Relaxed structures: CdTe/Zn0.1875Cd0.0625Mg0.75Te on CdTe(001)

Each layer is strained to the substrate's lattice, and an alloy is one quasirandom cell.

A superlattice of the two layers (Cd25Mg18Te48Zn5), relaxed in r2SCAN:
96
Lattice="9.232 0 0 0 9.232 0 0 0 38.1703" pbc="T T T"
Cd 4.637 4.638 0.765
Cd 9.216 4.639 0.813
Cd 4.637 9.215 0.8
Cd 9.216 9.211 0.811
Te 2.324 4.634 2.41
Te 2.315 9.218 2.422
Te 6.914 4.621 2.451
Te 6.923 9.231 2.463
Cd 2.314 2.313 4.047
Cd 6.924 2.313 4.086
Cd 2.316 6.923 4.079
Cd 6.924 6.923 4.093
Te 0.014 2.311 5.706
Te 4.608 2.31 5.712
Te 0.008 6.924 5.718
Te 4.615 6.924 5.727
Cd 0.006 0.005 7.353
Cd 4.615 0.005 7.357
Cd 0.006 4.614 7.354
Cd 4.615 4.613 7.359
Te 2.31 0.001 9
Te 6.926 0.001 8.995
Te 2.31 4.617 8.998
Te 6.927 4.617 8.992
Cd 2.312 2.31 10.637
Cd 6.923 2.311 10.635
Cd 2.312 6.923 10.639
Cd 6.923 6.923 10.638
Te 0.002 2.311 12.269
Te 4.617 2.319 12.28
Te 0.002 6.922 12.276
Te 4.616 6.915 12.286
Cd 0.004 0.004 13.906
Cd 4.613 0.004 13.908
Cd 0.005 4.613 13.915
Cd 4.613 4.613 13.945
Te 6.926 0.008 15.536
Te 2.308 0.014 15.55
Te 2.293 4.603 15.585
Te 6.94 4.611 15.569
Cd 2.284 2.293 17.238
Cd 6.946 2.294 17.202
Cd 2.289 6.941 17.188
Cd 6.947 6.941 17.18
Te 4.633 2.32 18.843
Te 4.621 6.912 18.795
Te 9.212 2.22 18.908
Te 9.23 7.007 18.858
Mg 4.629 9.211 20.346
Mg 4.636 4.637 20.397
Mg 9.218 4.634 20.359
Zn 9.206 9.203 20.374
Te 2.231 9.229 21.812
Te 2.292 4.622 21.919
Te 6.995 9.153 21.883
Te 6.948 4.703 21.984
Mg 2.285 2.278 23.426
Mg 6.953 2.285 23.425
Mg 2.292 6.96 23.435
Zn 6.955 6.959 23.437
Te 4.699 6.937 24.899
Te 0 2.199 25.019
Te 4.619 2.301 24.952
Te 9.157 7.021 24.963
Mg 4.632 4.629 26.501
Cd 9.215 4.625 26.517
Mg 4.627 9.222 26.504
Zn 9.205 9.209 26.503
Te 6.998 0.002 28.011
Te 2.222 9.221 27.979
Te 2.333 4.615 28.11
Te 6.897 4.612 28.139
Mg 2.268 2.258 29.635
Mg 6.952 2.264 29.646
Mg 2.277 6.963 29.622
Mg 6.956 6.966 29.632
Te 4.615 6.947 31.147
Te 4.616 2.284 31.179
Te 0.002 7.003 31.242
Te 9.22 2.22 31.277
Mg 4.632 4.633 32.712
Mg 9.222 4.63 32.744
Mg 4.624 9.214 32.756
Zn 9.212 9.207 32.761
Te 2.226 9.23 34.223
Te 2.319 4.62 34.267
Te 6.92 4.701 34.325
Te 7.001 9.161 34.28
Mg 2.297 2.299 35.804
Mg 6.95 2.307 35.8
Mg 2.3 6.938 35.811
Zn 6.951 6.947 35.796
Te 4.625 2.294 37.333
Te 4.709 6.944 37.268
Te 9.155 6.922 37.305
Te 0.004 2.313 37.374
